Relaxed point defects in Sr9Sn3O2 (P-3m1)

Each is one defect in a periodic cell, named by the atoms that it adds and removes. Nearby atoms may have rearranged, and its site needn't be the most stable one. Unless it was free, the lattice is the bulk crystal's, which may come from another functional.

One interstitial Al atom (AlO8Sn12Sr36, charge -1, atomic moments summing to 0.6 μB), loosely relaxed in r2SCAN:
57
Lattice="-7.3854 0 9.0531 -7.3854 0 -9.0531 0 -12.7919 0" pbc="T T T"
O -7.443 -8.535 -7.575
Sr -5.733 -1.328 -6.251
Sr -5.28 -7.846 -6.168
Sr -7.6 -10.675 -6.146
Sn -7.409 -4.265 -6.028
Sr -8.899 -7.349 -5.879
Sr -9.467 -1.025 -5.915
Sr -5.122 -11.612 -3.335
Sr -5.729 -5.274 -3.143
Sn -7.27 -8.481 -3.015
Sn -11.072 -2.168 -3.025
Sn -3.7 -2.126 -3.02
Sr -11.028 -8.499 -2.854
Sr -7.315 -2.03 -2.867
Sr -9.292 -5.122 -2.849
Sr -8.976 -11.483 -2.74
Sr -3.577 -8.339 -2.658
O -11.042 -10.678 -1.537
O -7.353 -4.227 -1.477
O -3.667 -10.598 -1.374
Sr -13.197 -9.751 -0.227
Sr -11.144 -0.181 -0.196
Sr -5.748 -9.764 -0.144
Sr -7.387 -6.477 -0.075
Sr -12.785 -3.348 -0.116
Sr -5.391 -3.319 -0.079
Sr -3.692 -0.017 -0.06
Sr -14.692 -6.426 0.047
Sn -0.093 -0.116 -0.019
Sn -7.423 -12.781 0.085
Sn -10.998 -6.404 0.06
Sn -3.629 -6.299 0.054
Sr -1.709 -3.125 0.139
Sr -2.094 -9.452 0.245
Sr -9.073 -3.152 0.182
Sr -9.504 -9.623 0.386
O -11.093 -2.239 1.439
O -7.265 -8.482 1.485
O -3.704 -2.123 1.491
Sn -11.86 -11.174 2.344
Sr -5.297 -7.537 2.793
Sr -5.677 -1.193 2.816
Sn -3.683 -10.645 3.016
Sr -11.03 -4.22 2.957
Sn -7.334 -4.192 3.021
Sr -3.667 -4.198 2.985
Sr -7.123 -10.52 3.051
Sr -8.79 -7.228 3.148
Sr -9.549 -0.771 3.069
Al -10.163 -10.004 3.864
Sr -5.17 -11.78 5.877
Sr -5.698 -5.326 5.958
Sn -7.232 -8.384 6.11
Sr -7.419 -2.1 6.104
Sr -9.268 -5.127 6.243
Sr -8.931 -11.465 6.432
O -7.362 -4.239 7.583

One interstitial Al atom (AlO8Sn12Sr36, charge -3), relaxed in r2SCAN:
57
Lattice="-7.3854 0 9.0531 -7.3854 0 -9.0531 0 -12.7919 0" pbc="T T T"
O -7.526 -8.535 -7.638
Sr -5.79 -1.348 -6.307
Sr -7.653 -10.734 -6.239
Sr -5.277 -7.98 -6.207
Sn -7.513 -4.276 -6.065
Sr -9.544 -1.063 -5.96
Sr -8.954 -7.401 -5.926
Sr -5.162 -11.616 -3.483
Sr -5.807 -5.336 -3.23
Sn -7.353 -8.511 -3.059
Sn -11.135 -2.216 -3.074
Sn -3.761 -2.169 -3.047
Sr -11.089 -8.531 -2.874
Sr -9.358 -5.145 -2.894
Sr -7.375 -2.068 -2.905
Sr -9.038 -11.502 -2.79
Sr -3.644 -8.392 -2.757
O -11.104 -10.713 -1.6
O -7.417 -4.272 -1.515
O -3.718 -10.619 -1.388
Sr -13.26 -9.814 -0.247
Sr -5.82 -9.79 -0.227
Sr -12.839 -3.381 -0.162
Sr -11.242 -0.2 -0.216
Sr -7.471 -6.527 -0.111
Sr -5.455 -3.374 -0.132
Sn -0.161 -0.156 -0.067
Sr -3.773 -0.043 -0.123
Sr -14.738 -6.452 0.019
Sn -11.051 -6.418 0.006
Sn -3.687 -6.34 0.016
Sn -7.462 -0.034 0.012
Sr -1.769 -3.15 0.094
Sr -2.156 -9.46 0.196
Sr -9.122 -3.178 0.157
Sr -9.653 -9.733 0.431
O -7.285 -8.512 1.436
O -11.139 -2.295 1.369
O -3.774 -2.163 1.432
Al -12.002 -11.246 2.283
Sr -5.362 -7.576 2.743
Sr -5.765 -1.245 2.762
Sr -11.101 -4.252 2.928
Sr -3.723 -4.244 2.932
Sn -3.728 -10.669 2.986
Sr -7.163 -10.575 2.969
Sn -7.363 -4.254 2.958
Sr -9.662 -0.683 3.015
Sr -8.873 -7.288 3.116
Sn -10.181 -10.091 3.771
Sr -5.232 -11.828 5.83
Sr -5.77 -5.36 5.916
Sr -7.496 -2.142 6.023
Sn -7.253 -8.401 6.104
Sr -9.345 -5.18 6.208
Sr -9.005 -11.498 6.349
O -7.425 -4.273 7.548

One interstitial Al atom (AlO8Sn12Sr36, charge -2, atomic moments summing to 0.3 μB), loosely relaxed in r2SCAN:
57
Lattice="-7.3854 0 9.0531 -7.3854 0 -9.0531 0 -12.7919 0" pbc="T T T"
O -7.433 -8.525 -7.572
Sr -5.751 -1.346 -6.257
Sr -5.223 -7.866 -6.171
Sr -7.602 -10.675 -6.138
Sn -7.428 -4.261 -6.024
Sr -8.89 -7.35 -5.875
Sr -9.485 -1.02 -5.907
Sr -5.08 -11.584 -3.384
Sr -5.725 -5.287 -3.155
Sn -7.283 -8.476 -3.023
Sn -11.076 -2.171 -3.029
Sn -3.712 -2.127 -3.011
Sr -9.289 -5.109 -2.864
Sr -11.01 -8.492 -2.834
Sr -7.295 -2.02 -2.842
Sr -8.979 -11.473 -2.716
Sr -3.562 -8.379 -2.687
O -11.055 -10.675 -1.542
O -7.354 -4.232 -1.473
O -3.663 -10.608 -1.322
Sr -13.209 -9.772 -0.214
Sr -5.752 -9.762 -0.167
Sr -11.162 -0.178 -0.199
Sr -7.389 -6.489 -0.086
Sr -12.786 -3.349 -0.115
Sr -5.4 -3.323 -0.073
Sr -3.699 -0.036 -0.074
Sn -10.997 -6.39 0.041
Sn -0.117 -0.116 -0.024
Sn -7.43 -12.782 0.091
Sr -14.679 -6.424 0.053
Sn -3.621 -6.299 0.059
Sr -1.709 -3.117 0.136
Sr -9.064 -3.152 0.193
Sr -2.083 -9.449 0.254
Sr -9.536 -9.645 0.472
O -11.094 -2.245 1.43
O -7.216 -8.459 1.467
O -3.711 -2.135 1.492
Sn -11.901 -11.218 2.343
Sr -5.278 -7.537 2.792
Sr -5.681 -1.174 2.82
Sn -3.681 -10.643 3.013
Sr -7.144 -10.494 3.047
Sr -11.028 -4.22 2.966
Sn -7.313 -4.183 3.017
Sr -3.673 -4.203 2.997
Sr -8.778 -7.225 3.133
Sr -9.568 -0.752 3.075
Al -10.149 -9.996 3.822
Sr -5.172 -11.769 5.872
Sr -5.694 -5.321 5.957
Sn -7.212 -8.382 6.115
Sr -7.431 -2.097 6.099
Sr -9.275 -5.135 6.242
Sr -8.958 -11.452 6.405
O -7.363 -4.241 7.585

One interstitial Al atom (AlO8Sn12Sr36, atomic moments summing to 0.3 μB), relaxed in r2SCAN:
57
Lattice="-7.3854 0 9.0531 -7.3854 0 -9.0531 0 -12.7919 0" pbc="T T T"
Sn -7.272 -0.096 -8.89
O -7.459 -8.461 -7.619
Sr -7.428 -10.611 -6.15
Sr -5.486 -7.493 -6.242
Sr -5.599 -1.223 -6.141
Sn -7.397 -4.242 -6.048
Sr -9.37 -1.027 -5.973
Sr -9.03 -7.41 -5.929
Sr -5.055 -11.633 -3.279
Sn -7.362 -8.476 -3.058
Sr -5.712 -5.318 -3.1
Sr -10.981 -8.568 -3.002
Sn -11.086 -2.117 -3.008
Sn -3.635 -2.13 -2.965
Sr -3.682 -8.498 -2.912
Sr -9.294 -5.118 -2.873
Sr -7.303 -2.07 -2.9
Sr -9.059 -11.597 -2.849
O -11.081 -10.644 -1.565
O -7.377 -4.203 -1.471
O -3.745 -10.679 -1.242
Sr -5.739 -9.539 -0.297
Sr -13.13 -9.595 -0.214
Sr -7.445 -6.374 -0.065
Sr -5.426 -3.304 -0.069
Sr -11.165 -0.01 -0.073
Sn -11.089 -6.373 -0.048
Sn -3.705 -6.35 -0.015
Sr -0.097 -6.333 0.043
Sr -12.818 -3.288 -0.027
Sr -1.781 -3.054 0.049
Sr -9.412 -9.578 0.139
Sr -9.12 -3.042 0.138
Sn -7.411 -0.005 0.06
Sr -3.963 -12.718 0.18
Sr -2.091 -9.434 0.186
O -7.335 -8.482 1.375
O -11.061 -2.103 1.502
O -3.72 -2.146 1.52
Sn -11.493 -10.568 2.57
Sr -6.917 -10.624 2.68
Sr -5.467 -7.473 2.816
Sr -9.062 -7.432 2.97
Sn -7.36 -4.301 3.018
Sr -3.603 -4.256 2.952
Sr -10.948 -4.149 2.995
Sr -5.612 -1.384 2.959
Sn -3.602 -10.628 3.078
Sr -9.416 -0.735 3.119
Al -9.457 -10.496 4.325
Sr -5.365 -11.686 5.909
Sn -7.493 -8.602 5.92
Sr -5.677 -5.439 6.027
Sr -7.308 -2.278 6.09
Sr -9.277 -5.253 6.166
Sr -9.107 -11.928 6.818
O -7.378 -4.269 7.579

One interstitial Al atom (AlO8Sn12Sr36, charge +2, atomic moments summing to 0.3 μB), relaxed in r2SCAN:
57
Lattice="-7.3854 0 9.0531 -7.3854 0 -9.0531 0 -12.7919 0" pbc="T T T"
O -7.351 -8.561 -7.542
Sr -5.914 -1.584 -6.746
Sr -7.191 -10.678 -6.057
Sr -9.221 -7.576 -6.068
Sr -5.646 -7.433 -6.065
Sn -7.487 -4.363 -6.07
Sr -9.479 -1.053 -6.069
Al -4.676 -12.789 -4.575
Sn -11.037 -2.087 -3.086
Sr -9.463 -11.713 -2.976
Sn -7.461 -8.407 -2.992
Sr -5.638 -5.332 -2.995
Sr -9.217 -5.196 -3.013
Sr -7.179 -2.097 -3.042
Sn -3.655 -2.126 -3.031
Sr -11.052 -8.51 -2.93
Sr -3.645 -8.501 -2.891
Sr -5.882 -11.205 -2.369
O -11.092 -10.65 -1.483
O -7.342 -4.188 -1.54
O -3.731 -10.521 -1.328
Sr -12.664 -3.42 -0.336
Sn -0.086 -12.738 -0.086
Sr -9.125 -3.089 -0.08
Sr -11.138 -12.766 0.014
Sr -3.739 -12.762 -0.005
Sr -9.135 -9.593 -0.039
Sr -1.744 -9.643 0.037
Sr -12.877 -9.506 -0.012
Sn -11.054 -6.448 -0.007
Sr -7.438 -6.356 -0.013
Sr -0.053 -6.384 -0.004
Sn -3.672 -6.308 -0.019
Sr -5.482 -3.225 -0.03
Sr -1.753 -3.148 0.011
Sn -7.472 -0.007 0.054
Sr -5.311 -9.333 0.275
O -11.123 -2.247 1.288
O -7.377 -8.496 1.528
O -3.713 -2.101 1.465
Sr -7.384 -10.635 2.948
Sr -11.052 -4.257 2.855
Sr -3.681 -4.257 2.897
Sr -5.607 -1.153 2.927
Sr -9.377 -1.146 2.932
Sn -11.065 -10.603 3.021
Sr -9.217 -7.509 2.975
Sn -7.422 -4.247 2.972
Sn -3.669 -10.671 3.061
Sr -5.677 -7.413 3.066
Sr -5.688 -5.354 5.953
Sr -9.38 -11.629 6.098
Sr -5.597 -11.605 6.104
Sn -7.401 -8.508 6.06
Sr -9.22 -5.236 6.062
Sr -7.379 -2.121 6.079
O -7.372 -4.256 7.5
